Relaxed structures: Fm-3m InTe(111) on Fm-3m CdF2(111)

3 cells of InTe(111) on 4 of CdF2(111), with [11-2] along [10-1]; the film is strained by +0.2% and +0.2% in the plane and −0.2% along its normal. The learned potential PET-MAD placed the film on the substrate, for up to three pairs of terminations. DFT then relaxed up to 6 Å on each side of the interface, with the rest of the substrate held and the rest of the film rigid, and the same atoms of each slab alone.

The interface (24 Cd, 48 F, 12 In and 12 Te atoms), relaxed in r2SCAN+rVV10:
96
Lattice="7.6063 0 0 -3.8031 6.5872 0 0 0 44.8" pbc="T T F"
F 0.002 0.004 6.739
F 3.805 0.004 6.739
F -1.9 3.297 6.739
F 1.903 3.297 6.739
Cd 1.905 1.1 7.517
Cd 5.708 1.1 7.517
Cd 0.004 4.394 7.517
Cd 3.807 4.394 7.517
F 0.002 2.197 8.313
F 3.805 2.197 8.313
F -1.899 5.491 8.313
F 1.904 5.491 8.313
F 1.903 1.099 9.856
F 5.706 1.099 9.856
F 0.001 4.393 9.856
F 3.804 4.393 9.856
Cd 0.001 2.196 10.619
Cd 3.804 2.196 10.619
Cd -1.901 5.489 10.619
Cd 1.902 5.489 10.619
F 0 0 11.402
F 3.803 0 11.402
F -1.902 3.293 11.402
F 1.901 3.293 11.402
F 0 2.196 12.941
F 3.803 2.196 12.941
F -1.902 5.489 12.941
F 1.902 5.489 12.941
Cd 0 0 13.717
Cd 3.803 0 13.717
Cd -1.902 3.294 13.717
Cd 1.902 3.294 13.717
F 1.902 1.098 14.493
F 5.705 1.098 14.493
F 0 4.391 14.493
F 3.803 4.391 14.493
F 0 0 16.046
F 3.803 0 16.046
F -1.902 3.294 16.046
F 1.902 3.294 16.046
Cd 1.902 1.098 16.822
Cd 5.705 1.098 16.822
Cd 0 4.391 16.822
Cd 3.803 4.391 16.822
F 0 2.196 17.599
F 3.803 2.196 17.599
F -1.902 5.489 17.599
F 1.902 5.489 17.599
F 1.896 1.095 19.166
F 5.706 1.093 19.184
F 0.005 4.398 19.16
F 3.797 4.389 19.151
Cd 0.001 2.178 19.887
Cd 3.803 2.186 19.896
Cd -1.898 5.515 19.921
Cd 1.891 5.493 19.931
F 1.91 3.302 20.696
F -1.902 3.353 20.674
F 3.801 6.508 20.77
F -0.015 6.57 20.779
F -0.011 2.137 22.155
F 3.84 2.187 22.209
F 1.874 5.468 22.346
F -1.901 5.546 22.421
Cd 1.865 3.277 22.945
Cd -1.864 3.37 22.901
Cd 3.751 6.538 23.116
Cd 3.828 0.134 23.183
F 3.712 4.218 24.061
F -0.006 3.676 24.176
F 2.472 1.825 24.532
F 5.292 2.074 24.576
In -0.053 1.011 25.672
In 0.039 5.46 25.68
In 3.805 2.966 25.921
Te -2.473 5.302 27.25
Te 1.188 3.186 27.3
Te 5.176 0.889 27.543
In 2.532 0.886 29.302
In -1.254 3.149 29.347
In 2.587 5.279 29.357
Te 0.027 0.909 31.134
Te 3.83 3.105 31.134
Te 0.027 5.3 31.134
In 5.098 0.909 32.92
In 1.295 3.105 32.92
In -2.509 5.3 32.92
Te 2.562 0.911 34.582
Te -1.241 3.107 34.582
Te 2.562 5.302 34.582
In 0.016 0.892 36.674
In 3.819 3.088 36.674
In 0.016 5.284 36.674
Te 5.086 0.892 38.051
Te 1.283 3.088 38.051
Te -2.52 5.284 38.051

The strained slab of Fm-3m InTe(111) alone (12 In and 12 Te atoms), relaxed in r2SCAN+rVV10:
24
Lattice="7.6063 0 0 -3.8031 6.5872 0 0 0 25.6" pbc="T T F"
In 0.038 0.908 6.599
In 3.84 3.105 6.599
In 0.037 5.301 6.599
Te 5.105 0.905 8.471
Te 1.301 3.101 8.471
Te -2.502 5.296 8.472
In 2.567 0.901 10.29
In -1.236 3.097 10.29
In 2.567 5.293 10.29
Te 0.032 0.903 12.117
Te 3.835 3.099 12.117
Te 0.032 5.295 12.117
In 5.103 0.903 13.903
In 1.3 3.099 13.903
In -2.503 5.295 13.903
Te 2.567 0.905 15.565
Te -1.236 3.101 15.565
Te 2.567 5.296 15.565
In 0.021 0.886 17.657
In 3.824 3.082 17.657
In 0.021 5.278 17.657
Te 5.091 0.887 19.033
Te 1.288 3.082 19.033
Te -2.515 5.278 19.033

The interface (24 Cd, 48 F, 12 In and 12 Te atoms), relaxed in r2SCAN+rVV10:
96
Lattice="7.6063 0 0 -3.8031 6.5872 0 0 0 46.08" pbc="T T F"
F 0.002 0.004 6.887
F 3.805 0.004 6.887
F -1.9 3.297 6.887
F 1.903 3.297 6.887
Cd 1.905 1.1 7.665
Cd 5.708 1.1 7.665
Cd 0.004 4.394 7.665
Cd 3.807 4.394 7.665
F 0.002 2.197 8.461
F 3.805 2.197 8.461
F -1.899 5.491 8.461
F 1.904 5.491 8.461
F 1.903 1.099 10.005
F 5.706 1.099 10.005
F 0.001 4.393 10.005
F 3.804 4.393 10.005
Cd 0.001 2.196 10.767
Cd 3.804 2.196 10.767
Cd -1.901 5.489 10.767
Cd 1.902 5.489 10.767
F 0 0 11.55
F 3.803 0 11.55
F -1.902 3.293 11.55
F 1.901 3.293 11.55
F 0 2.196 13.089
F 3.803 2.196 13.089
F -1.902 5.489 13.089
F 1.902 5.489 13.089
Cd 0 0 13.865
Cd 3.803 0 13.865
Cd -1.902 3.294 13.865
Cd 1.902 3.294 13.865
F 1.902 1.098 14.642
F 5.705 1.098 14.642
F 0 4.391 14.642
F 3.803 4.391 14.642
F 0 0 16.194
F 3.803 0 16.194
F -1.902 3.294 16.194
F 1.902 3.294 16.194
Cd 1.902 1.098 16.97
Cd 5.705 1.098 16.97
Cd 0 4.391 16.97
Cd 3.803 4.391 16.97
F 0 2.196 17.747
F 3.803 2.196 17.747
F -1.902 5.489 17.747
F 1.902 5.489 17.747
F 1.901 1.099 19.296
F 5.704 1.095 19.295
F -0.004 4.392 19.296
F 3.803 4.393 19.297
Cd -0.001 2.197 20.072
Cd 3.797 2.199 20.065
Cd -1.903 5.484 20.061
Cd 1.903 5.491 20.06
F 0.009 0.006 20.844
F 3.799 0.003 20.837
F 1.892 3.301 20.845
F 5.701 3.277 20.845
F 0.003 2.206 22.412
F 3.772 2.212 22.392
F -1.903 5.449 22.379
F 1.916 5.505 22.378
Cd -0.001 6.583 23.133
Cd -1.907 3.312 23.178
Cd 1.907 3.291 23.177
Cd 3.787 6.578 23.159
F 1.884 1.012 23.9
F 5.663 1.149 23.901
F 0.063 4.418 23.94
F 3.784 4.402 23.981
Te 2.31 2.209 26.692
Te -1.546 4.338 26.66
Te 2.33 6.508 26.688
In -0.239 6.54 28.038
In -0.245 2.161 28.05
In 3.579 4.353 28.108
Te 4.82 2.134 30.129
Te 1.002 4.33 30.134
Te -2.786 6.522 30.126
In 2.283 2.136 31.782
In -1.52 4.332 31.782
In 2.283 6.528 31.782
Te -0.252 2.136 33.568
Te 3.551 4.332 33.568
Te -0.252 6.528 33.568
In 4.818 2.131 35.388
In 1.015 4.327 35.388
In -2.788 6.523 35.388
Te 2.28 2.132 37.185
Te -1.523 4.328 37.185
Te 2.28 6.524 37.185
In -0.255 2.132 39.126
In 3.548 4.328 39.126
In -0.255 6.523 39.126

The strained slab of Fm-3m InTe(111) alone (12 In and 12 Te atoms), relaxed in r2SCAN+rVV10:
24
Lattice="7.6063 0 0 -3.8031 6.5872 0 0 0 25.6" pbc="T T F"
Te 2.279 2.176 6.585
Te -1.525 4.372 6.584
Te 2.279 6.567 6.584
In -0.256 2.175 7.973
In 3.548 4.372 7.973
In -0.255 6.566 7.972
Te 4.792 2.191 10.044
Te 0.989 4.387 10.044
Te -2.814 6.583 10.044
In 6.06 0.01 11.697
In 2.257 2.206 11.697
In -1.546 4.401 11.697
Te 3.525 0.01 13.483
Te -0.279 2.206 13.483
Te 3.525 4.401 13.483
In 0.989 0.005 15.303
In 4.792 2.201 15.303
In 0.989 4.396 15.303
Te 6.057 0.006 17.101
Te 2.254 2.202 17.101
Te -1.55 4.397 17.101
In 3.521 0.005 19.042
In -0.282 2.201 19.042
In 3.521 4.397 19.042
